Relaxed structures from a DFT study of GeH4 adsorbed on α-quartz SiO2(0001) with 9.7 geminal silanols per nm²

They can include metastable forms and reference structures, such as a clean host or a free molecule. Learned potentials proposed many of the starting structures, and made any amorphous part.

A slab (GeH32O84Si35), relaxed in r2SCAN+rVV10 with the first 56 atoms held:
152
Lattice="12.8783 0 0 -6.4392 11.153 0 0 0 26" pbc="T T F"
O 4.898 0.035 5
H 0.004 0.703 5.009
O 0.299 1.628 5
H 8.283 2.296 5.009
O 8.578 3.221 5
H 3.683 3.89 5.009
O 3.978 4.815 5
H -0.916 5.483 5.009
O -0.621 6.408 5
H 7.363 7.076 5.009
O 7.658 8.001 5
H 2.764 8.669 5.009
O 3.058 9.595 5
H -1.836 10.263 5.009
H 6.634 0.006 5.192
H 2.035 1.599 5.192
H 10.314 3.192 5.192
H 5.714 4.786 5.192
H 1.115 6.379 5.192
H -3.485 7.972 5.192
H 4.794 9.565 5.192
O 7.541 0.274 5.441
O 2.942 1.867 5.441
O -1.658 3.46 5.441
O 6.621 5.053 5.441
O 2.022 6.647 5.441
O -2.578 8.24 5.441
O 5.701 9.833 5.441
Si 4.106 0.968 6.098
Si -0.493 2.562 6.098
Si 7.786 4.155 6.098
Si 3.187 5.748 6.098
Si -1.413 7.341 6.098
Si 6.866 8.935 6.098
Si 2.267 10.528 6.098
O 9.677 0.513 6.697
O 5.077 2.107 6.697
O 0.478 3.7 6.697
O 8.757 5.293 6.697
O 4.157 6.887 6.697
O -0.442 8.48 6.697
O -5.042 10.073 6.697
O -0.869 1.538 7.291
O 7.41 3.131 7.291
O 2.81 4.724 7.291
O -1.789 6.317 7.291
O 6.49 7.911 7.291
O 1.891 9.504 7.291
O -2.709 11.097 7.291
Si 10.744 0.739 7.89
Si 6.144 2.333 7.89
Si 1.545 3.926 7.89
Si -3.054 5.519 7.89
Si 5.224 7.113 7.89
Si 0.625 8.706 7.89
Si -3.974 10.299 7.89
O 6.616 0.913 8.486
O 2.017 2.506 8.486
O 10.301 4.099 8.482
O 5.696 5.693 8.483
O 1.097 7.286 8.486
O -3.502 8.879 8.484
O 4.777 10.472 8.485
O 10.067 1.574 9.096
O 5.467 3.168 9.096
O 0.866 4.761 9.095
O 9.146 6.353 9.096
O 4.545 7.948 9.096
O -0.053 9.541 9.095
O -4.654 11.133 9.095
Si 1.746 1.474 9.699
Si 10.03 3.07 9.697
Si 5.428 4.663 9.699
Si 0.827 6.255 9.7
Si -3.771 7.848 9.699
Si 4.507 9.442 9.7
Si -0.092 11.035 9.7
O 4.895 0.09 10.377
O 0.294 1.682 10.375
O 8.576 3.283 10.367
O 3.976 4.87 10.376
O -0.624 6.461 10.378
O 7.655 8.055 10.375
O 3.057 9.652 10.378
O 7.49 0.12 10.819
O 2.887 1.709 10.819
O -1.708 3.306 10.818
O 6.572 4.904 10.816
O 1.971 6.491 10.818
O -2.628 8.086 10.817
O 5.651 9.679 10.817
Si 4.186 1.03 11.486
Si -0.411 2.625 11.485
Si 7.869 4.219 11.48
Si 3.269 5.812 11.485
Si -1.331 7.405 11.485
Si 6.949 8.998 11.484
Si 2.348 10.593 11.487
O 9.854 0.537 11.993
O 5.25 2.128 11.992
O 0.661 3.718 11.988
O 8.936 5.311 11.996
O 4.338 6.908 11.988
O -0.261 8.5 11.988
O -4.86 10.092 11.988
O 3.738 0.2 12.8
O -0.86 1.797 12.799
O 7.417 3.378 12.782
O 2.821 4.983 12.799
O -1.783 6.58 12.8
O 6.499 8.171 12.798
O 1.898 9.764 12.799
Si 10.769 0.89 13.286
Si 6.17 2.479 13.282
Si 1.571 4.076 13.283
Si -3.028 5.669 13.287
Si 5.251 7.263 13.281
Si 0.65 8.856 13.283
Si -3.951 10.448 13.284
O 6.909 1.227 13.99
O 2.312 2.827 13.995
O -2.276 4.422 13.992
O 5.995 6.011 13.986
O 1.391 7.605 13.993
O -3.212 9.198 13.997
O 5.074 10.791 13.99
H 6.498 0.36 14.184
H 1.902 1.959 14.183
H 10.187 3.561 14.2
H 5.586 5.146 14.184
H 0.982 6.737 14.182
H -3.622 8.331 14.186
H 4.664 9.924 14.183
O 1.563 0.194 14.291
H 8.896 1.598 14.294
O 9.851 1.784 14.303
H 4.295 3.184 14.285
O 5.25 3.376 14.297
H -0.308 4.778 14.282
O 0.646 4.974 14.29
H 7.973 6.364 14.291
O 8.926 6.565 14.299
H 3.373 7.962 14.286
O 4.327 8.156 14.294
H -1.229 9.555 14.285
O -0.276 9.75 14.293
H -5.83 11.152 14.283
H 8.027 3.858 15.398
Ge 7.602 3.948 16.857
H 6.593 5.075 17.003
H 6.975 2.628 17.272
H 8.828 4.235 17.709

A slab (GeH32O84Si35), relaxed in r2SCAN+rVV10 with the first 56 atoms held:
152
Lattice="12.8783 0 0 -6.4392 11.153 0 0 0 26" pbc="T T F"
O 4.898 0.035 5
H 0.004 0.703 5.009
O 0.299 1.628 5
H 8.283 2.296 5.009
O 8.578 3.221 5
H 3.683 3.89 5.009
O 3.978 4.815 5
H -0.916 5.483 5.009
O -0.621 6.408 5
H 7.363 7.076 5.009
O 7.658 8.001 5
H 2.764 8.669 5.009
O 3.058 9.595 5
H -1.836 10.263 5.009
H 6.634 0.006 5.192
H 2.035 1.599 5.192
H 10.314 3.192 5.192
H 5.714 4.786 5.192
H 1.115 6.379 5.192
H -3.485 7.972 5.192
H 4.794 9.565 5.192
O 7.541 0.274 5.441
O 2.942 1.867 5.441
O -1.658 3.46 5.441
O 6.621 5.053 5.441
O 2.022 6.647 5.441
O -2.578 8.24 5.441
O 5.701 9.833 5.441
Si 4.106 0.968 6.098
Si -0.493 2.562 6.098
Si 7.786 4.155 6.098
Si 3.187 5.748 6.098
Si -1.413 7.341 6.098
Si 6.866 8.935 6.098
Si 2.267 10.528 6.098
O 9.677 0.513 6.697
O 5.077 2.107 6.697
O 0.478 3.7 6.697
O 8.757 5.293 6.697
O 4.157 6.887 6.697
O -0.442 8.48 6.697
O -5.042 10.073 6.697
O -0.869 1.538 7.291
O 7.41 3.131 7.291
O 2.81 4.724 7.291
O -1.789 6.317 7.291
O 6.49 7.911 7.291
O 1.891 9.504 7.291
O -2.709 11.097 7.291
Si 10.744 0.739 7.89
Si 6.144 2.333 7.89
Si 1.545 3.926 7.89
Si -3.054 5.519 7.89
Si 5.224 7.113 7.89
Si 0.625 8.706 7.89
Si -3.974 10.299 7.89
O 6.616 0.913 8.486
O 2.022 2.506 8.482
O 10.296 4.099 8.483
O 5.696 5.693 8.486
O 1.097 7.286 8.485
O -3.502 8.879 8.485
O 4.777 10.472 8.485
O 10.067 1.574 9.096
O 5.466 3.168 9.095
O 0.867 4.76 9.096
O 9.146 6.354 9.095
O 4.546 7.948 9.095
O -0.054 9.54 9.095
O -4.651 11.134 9.095
Si 1.751 1.477 9.697
Si 10.027 3.069 9.699
Si 5.427 4.662 9.7
Si 0.828 6.255 9.699
Si -3.772 7.848 9.699
Si 4.507 9.442 9.7
Si -0.094 11.034 9.699
O 4.893 0.088 10.375
O 0.298 1.69 10.368
O 8.575 3.276 10.376
O 3.975 4.868 10.377
O -0.624 6.462 10.375
O 7.656 8.058 10.378
O 3.055 9.65 10.376
O 7.487 0.116 10.819
O 2.891 1.713 10.818
O -1.707 3.31 10.816
O 6.57 4.898 10.818
O 1.971 6.492 10.817
O -2.628 8.085 10.817
O 5.65 9.679 10.819
Si 4.188 1.031 11.485
Si -0.41 2.625 11.481
Si 7.869 4.218 11.484
Si 3.268 5.811 11.485
Si -1.331 7.404 11.484
Si 6.948 8.999 11.487
Si 2.346 10.589 11.486
O 9.85 0.534 11.992
O 5.26 2.124 11.988
O 0.657 3.717 11.996
O 8.938 5.314 11.988
O 4.339 6.906 11.989
O -0.261 8.499 11.988
O -4.863 10.095 11.993
O 3.739 0.203 12.799
O -0.862 1.784 12.783
O 7.42 3.39 12.798
O 2.817 4.986 12.799
O -1.78 6.577 12.798
O 6.498 8.169 12.799
O 1.899 9.759 12.799
Si 10.77 0.885 13.281
Si 6.171 2.482 13.282
Si 1.571 4.075 13.287
Si -3.028 5.668 13.281
Si 5.25 7.261 13.283
Si 0.649 8.855 13.283
Si -3.949 10.449 13.285
O 6.913 1.233 13.994
O 2.323 2.827 13.992
O -2.284 4.417 13.986
O 5.991 6.011 13.992
O 1.388 7.604 13.995
O -3.205 9.196 13.99
O 5.069 10.786 13.99
H 6.503 0.365 14.183
H 1.908 1.967 14.2
H 10.185 3.551 14.183
H 5.582 5.143 14.182
H 0.978 6.736 14.185
H -3.615 8.33 14.183
H 4.659 9.919 14.183
H 0.616 0.003 14.292
O 1.571 0.189 14.302
H 8.894 1.59 14.284
O 9.848 1.782 14.297
H 4.292 3.183 14.282
O 5.246 3.379 14.29
H -0.305 4.769 14.293
O 0.648 4.971 14.299
H 7.973 6.367 14.286
O 8.927 6.561 14.294
H 3.371 7.96 14.286
O 4.324 8.156 14.294
H -1.229 9.558 14.284
O -0.275 9.753 14.291
H -0.265 2.264 15.413
Ge -0.724 2.307 16.864
H -1.744 3.422 17.021
H 11.529 0.971 17.225
H 0.481 2.577 17.752

A slab (GeH32O84Si35), relaxed in r2SCAN+rVV10 with the first 56 atoms held:
152
Lattice="12.8783 0 0 -6.4392 11.153 0 0 0 26" pbc="T T F"
O 4.898 0.035 5
H 0.004 0.703 5.009
O 0.299 1.628 5
H 8.283 2.296 5.009
O 8.578 3.221 5
H 3.683 3.89 5.009
O 3.978 4.815 5
H -0.916 5.483 5.009
O -0.621 6.408 5
H 7.363 7.076 5.009
O 7.658 8.001 5
H 2.764 8.669 5.009
O 3.058 9.595 5
H -1.836 10.263 5.009
H 6.634 0.006 5.192
H 2.035 1.599 5.192
H 10.314 3.192 5.192
H 5.714 4.786 5.192
H 1.115 6.379 5.192
H -3.485 7.972 5.192
H 4.794 9.565 5.192
O 7.541 0.274 5.441
O 2.942 1.867 5.441
O -1.658 3.46 5.441
O 6.621 5.053 5.441
O 2.022 6.647 5.441
O -2.578 8.24 5.441
O 5.701 9.833 5.441
Si 4.106 0.968 6.098
Si -0.493 2.562 6.098
Si 7.786 4.155 6.098
Si 3.187 5.748 6.098
Si -1.413 7.341 6.098
Si 6.866 8.935 6.098
Si 2.267 10.528 6.098
O 9.677 0.513 6.697
O 5.077 2.107 6.697
O 0.478 3.7 6.697
O 8.757 5.293 6.697
O 4.157 6.887 6.697
O -0.442 8.48 6.697
O -5.042 10.073 6.697
O -0.869 1.538 7.291
O 7.41 3.131 7.291
O 2.81 4.724 7.291
O -1.789 6.317 7.291
O 6.49 7.911 7.291
O 1.891 9.504 7.291
O -2.709 11.097 7.291
Si 10.744 0.739 7.89
Si 6.144 2.333 7.89
Si 1.545 3.926 7.89
Si -3.054 5.519 7.89
Si 5.224 7.113 7.89
Si 0.625 8.706 7.89
Si -3.974 10.299 7.89
O 6.616 0.913 8.486
O 2.022 2.506 8.482
O 10.296 4.099 8.484
O 5.696 5.693 8.486
O 1.097 7.286 8.485
O -3.503 8.879 8.485
O 4.777 10.472 8.485
O 10.067 1.574 9.096
O 5.465 3.168 9.095
O 0.867 4.76 9.096
O 9.146 6.354 9.095
O 4.546 7.948 9.096
O -0.054 9.54 9.095
O -4.651 11.134 9.096
Si 1.751 1.477 9.697
Si 10.028 3.069 9.699
Si 5.427 4.662 9.7
Si 0.828 6.255 9.699
Si -3.772 7.848 9.7
Si 4.507 9.442 9.7
Si -0.094 11.034 9.699
O 4.893 0.089 10.375
O 0.298 1.689 10.368
O 8.576 3.276 10.376
O 3.975 4.869 10.378
O -0.624 6.462 10.376
O 7.656 8.058 10.378
O 3.055 9.65 10.377
O 7.487 0.116 10.819
O 2.891 1.714 10.818
O -1.707 3.31 10.816
O 6.571 4.898 10.818
O 1.971 6.492 10.817
O -2.628 8.085 10.817
O 5.65 9.679 10.819
Si 4.188 1.031 11.485
Si -0.41 2.625 11.481
Si 7.869 4.218 11.484
Si 3.268 5.812 11.485
Si -1.331 7.404 11.484
Si 6.948 8.999 11.487
Si 2.346 10.589 11.486
O 9.849 0.535 11.992
O 5.26 2.125 11.988
O 0.657 3.717 11.996
O 8.938 5.314 11.988
O 4.339 6.907 11.988
O -0.261 8.499 11.988
O -4.864 10.096 11.993
O 3.739 0.204 12.799
O -0.862 1.784 12.783
O 7.42 3.39 12.798
O 2.817 4.986 12.8
O -1.78 6.577 12.798
O 6.498 8.17 12.8
O 1.899 9.76 12.799
Si 10.769 0.885 13.281
Si 6.17 2.483 13.282
Si 1.572 4.076 13.287
Si -3.028 5.669 13.282
Si 5.249 7.262 13.283
Si 0.648 8.855 13.284
Si -3.949 10.45 13.286
O 6.911 1.234 13.995
O 2.324 2.828 13.992
O -2.284 4.418 13.988
O 5.991 6.011 13.992
O 1.387 7.604 13.996
O -3.205 9.197 13.99
O 5.068 10.786 13.99
H 6.502 0.365 14.183
H 1.908 1.968 14.201
H 10.185 3.552 14.184
H 5.582 5.143 14.182
H 0.978 6.737 14.186
H -3.615 8.331 14.183
H 4.657 9.919 14.183
H 0.616 0.004 14.294
O 1.572 0.19 14.303
H 8.894 1.591 14.284
O 9.849 1.782 14.297
H 4.291 3.185 14.282
O 5.245 3.38 14.29
H -0.305 4.77 14.292
O 0.648 4.971 14.299
H 7.972 6.368 14.285
O 8.926 6.563 14.294
H 3.37 7.96 14.285
O 4.324 8.156 14.293
H -1.23 9.558 14.283
O -0.276 9.754 14.291
H -0.25 2.26 15.407
Ge -0.696 2.335 16.86
H -1.7 3.466 17.004
H 11.543 1.014 17.251
H 0.519 2.606 17.733
